Relaxed surfaces of CrB2Mo (Amm2)

Miller indices refer to the conventional cell with roughly a = 3.0 Å, b = 3.0 Å, c = 8.2 Å. A slab's termination, or an adsorbate's site, needn't be the most stable one. Unless it was free, the lattice is the bulk crystal's, which may come from another functional.

A (111) slab (40 B, 20 Cr and 20 Mo atoms), relaxed in r2SCAN with the first 32 atoms held:
80
Lattice="6.8687 0 0 -0.122 10.6085 0 0 0 23.7075" pbc="T T F"
Mo 1.496 1.949 9.981
Mo 4.887 4.606 9.976
Mo 1.435 7.253 9.981
Mo 4.826 9.91 9.976
B 6.232 1.168 10.16
B 2.755 3.831 10.161
B 6.171 6.473 10.16
B 2.694 9.136 10.161
B 4.97 1.078 11.462
B 1.495 3.738 11.461
B 4.909 6.382 11.462
B 1.434 9.042 11.461
Cr 2.9 0.234 11.628
Cr 6.285 2.883 11.613
Cr 2.839 5.539 11.628
Cr 6.224 8.187 11.613
Mo 0.174 0.222 12.066
Mo 3.565 2.879 12.062
Mo 0.113 5.526 12.066
Mo 3.504 8.183 12.062
B 1.433 2.104 12.246
B 4.849 4.746 12.245
B 1.372 7.409 12.246
B 4.788 10.05 12.245
B 0.173 2.011 13.547
B 3.587 4.655 13.547
B 0.112 7.315 13.547
B 3.526 9.96 13.547
Cr 4.963 1.156 13.699
Cr 1.517 3.812 13.713
Cr 4.902 6.46 13.699
Cr 1.456 9.116 13.713
B 4.192 1.934 7.393
B 0.735 4.58 7.386
B 4.131 7.238 7.393
B 0.674 9.884 7.386
Cr 5.533 3.689 7.646
Cr 5.472 8.993 7.646
Cr 2.108 1.025 7.659
Cr 2.047 6.33 7.659
B 4.139 0.254 7.866
Mo 6.274 1.037 7.94
B 0.685 2.906 7.856
Mo 2.805 3.678 7.941
B 4.078 5.558 7.866
Mo 6.213 6.341 7.94
B 0.624 8.21 7.856
Mo 2.744 8.982 7.941
B 2.906 0.149 9.401
B 6.324 2.8 9.398
B 2.845 5.453 9.401
B 6.263 8.104 9.398
Cr 4.202 1.943 9.604
Cr 0.724 4.601 9.601
Cr 4.141 7.247 9.604
Cr 0.663 9.905 9.601
Mo 2.249 1.156 14.114
Mo 5.66 3.798 14.109
Mo 2.188 6.46 14.114
Mo 5.599 9.102 14.109
B 0.105 0.37 14.344
B 3.518 3.015 14.342
B 0.044 5.675 14.344
B 3.457 8.32 14.342
Cr 0.22 2.118 15.734
Cr 3.611 4.756 15.734
Cr 0.159 7.423 15.734
Cr 3.55 10.06 15.734
B 5.754 0.239 15.792
B 2.294 2.893 15.803
B 5.693 5.543 15.792
B 2.233 8.198 15.803
Mo 4.36 2.062 16.115
Mo 0.885 4.73 16.118
Mo 4.299 7.366 16.115
Mo 0.824 10.034 16.118
B 2.265 1.2 16.37
B 5.658 3.853 16.364
B 2.204 6.504 16.37
B 5.597 9.157 16.364

A (001) slab (24 B, 12 Cr and 12 Mo atoms), relaxed in r2SCAN with the first 16 atoms held:
48
Lattice="6.0267 0 0 -3.0134 6.1773 0 0 0 25.109" pbc="T T F"
Mo 1.507 1.55 11.383
Mo 4.52 1.55 11.383
Mo -1.507 4.65 11.372
Mo 1.507 4.65 11.372
B 0 0.006 12.106
B 3.013 0.006 12.106
B 0 3.099 12.09
B 3.013 3.099 12.09
B 1.507 0.007 13.115
B 4.52 0.007 13.115
B -1.507 3.101 13.103
B 1.507 3.101 13.103
Cr 0 1.565 13.732
Cr 3.013 1.565 13.732
Cr 0 4.63 13.737
Cr 3.013 4.63 13.737
Mo 1.507 0.013 7.391
Mo 4.52 0.013 7.391
Mo -1.507 3.092 7.396
Mo 1.507 3.092 7.396
B 0 1.553 8.012
B 3.013 1.553 8.012
B 0 4.64 7.998
B 3.013 4.64 7.998
B 1.507 1.552 9.018
B 4.52 1.552 9.018
B -1.507 4.643 9.004
B 1.507 4.643 9.004
Cr 0 3.108 9.677
Cr 3.013 3.108 9.677
Cr 0 6.175 9.672
Cr 3.013 6.175 9.672
Mo 1.507 0.031 15.451
Mo 4.52 0.031 15.451
Mo -1.507 3.103 15.467
Mo 1.507 3.103 15.467
B 0 1.558 16.221
B 3.013 1.558 16.221
B 0 4.656 16.184
B 3.013 4.656 16.184
B 1.507 1.559 17.193
B 4.52 1.559 17.193
B -1.507 4.658 17.191
B 1.507 4.658 17.191
Cr 0 0.013 17.823
Cr 3.013 0.013 17.823
Cr 0 3.122 17.821
Cr 3.013 3.122 17.821

A (013) slab (24 B, 12 Cr and 12 Mo atoms), relaxed in r2SCAN with the first 16 atoms held:
48
Lattice="6.0267 0 0 -3.0134 6.1724 0 0 0 25.5597" pbc="T T F"
B 0 2.234 11.375
B 3.013 2.234 11.375
Cr 0 6.169 11.592
Cr 3.013 6.169 11.592
Mo -1.507 3.872 11.862
Mo 1.507 3.872 11.862
B 1.507 1.565 12.136
B 4.52 1.565 12.136
B 0 4.537 13.427
B 3.013 4.537 13.427
Cr 0 2.293 13.623
Cr 3.013 2.293 13.623
Mo 1.507 0.001 13.906
Mo 4.52 0.001 13.906
B -1.507 3.87 14.184
B 1.507 3.87 14.184
B 0 3.752 7.366
B 3.013 3.752 7.365
Cr 0 1.563 7.591
Cr 3.013 1.563 7.591
B -1.507 3.117 7.801
B 1.507 3.117 7.801
Mo -1.507 5.378 7.822
Mo 1.507 5.378 7.822
B 0 6.074 9.348
B 3.013 6.074 9.348
Cr 0 3.842 9.588
Cr 3.013 3.842 9.588
Mo 1.507 1.56 9.826
Mo 4.52 1.56 9.826
B -1.507 5.413 10.089
B 1.507 5.413 10.089
B 0 0.697 15.447
B 3.013 0.697 15.447
Cr 0 4.585 15.697
Cr 3.013 4.585 15.697
Mo 1.507 2.333 15.941
Mo 4.52 2.333 15.941
B -1.507 6.166 16.203
B 1.507 6.166 16.203
Cr 0 0.664 17.641
Cr 3.013 0.664 17.641
Mo -1.507 4.452 17.816
Mo 1.507 4.452 17.816
B 0 2.811 18.014
B 3.013 2.811 18.015
B 1.506 2.164 18.231
B 4.52 2.164 18.231

A (015) slab (32 B, 16 Cr and 16 Mo atoms), relaxed in r2SCAN with the first 24 atoms held:
64
Lattice="6.0267 0 0 -3.0134 8.737 0 0 0 25.5893" pbc="T T F"
Cr 0 7.1 10.917
Cr 3.013 7.1 10.917
B -1.507 5.451 11.071
B 1.507 5.451 11.071
B 0 2.249 11.635
B 3.013 2.249 11.635
Mo 1.507 0.55 11.703
Mo 4.52 0.55 11.703
Cr 0 4.388 12.345
Cr 3.013 4.388 12.345
B 1.507 2.722 12.527
B 4.52 2.722 12.527
B 0 8.252 13.062
B 3.013 8.252 13.062
Mo -1.507 6.552 13.161
Mo 1.507 6.552 13.161
Cr 0 1.638 13.803
Cr 3.013 1.638 13.803
B -1.507 8.727 13.958
B 1.507 8.727 13.958
B 0 5.525 14.522
B 3.013 5.525 14.522
Mo 1.507 3.826 14.589
Mo 4.52 3.826 14.589
B 0 1.707 7.357
B 3.013 1.707 7.357
Mo 1.507 0.06 7.472
Mo 4.52 0.06 7.472
B 1.507 2.198 7.967
B 4.52 2.198 7.967
Cr 0 3.784 8.11
Cr 3.013 3.784 8.11
B 0 7.71 8.762
B 3.013 7.71 8.762
Mo -1.507 5.998 8.859
Mo 1.507 5.998 8.859
Cr 0 1.107 9.498
Cr 3.013 1.107 9.498
B -1.507 8.193 9.635
B 1.507 8.193 9.635
B 0 4.984 10.181
B 3.013 4.984 10.181
Mo 1.507 3.266 10.288
Mo 4.52 3.266 10.288
Cr 0 7.665 15.262
Cr 3.013 7.665 15.262
B -1.507 6.006 15.412
B 1.507 6.006 15.412
B 0 2.795 15.942
B 3.013 2.795 15.942
Mo 1.507 1.075 16.046
Mo 4.52 1.075 16.046
Cr 0 4.963 16.666
Cr 3.013 4.963 16.666
B 1.507 3.298 16.831
B 4.52 3.298 16.831
Mo -1.507 7.257 17.369
Mo 1.507 7.257 17.369
B 0 0.027 17.979
B 3.013 0.027 17.979
Cr 0 2.212 18.063
Cr 3.013 2.212 18.063
B 1.507 0.606 18.296
B 4.52 0.606 18.296
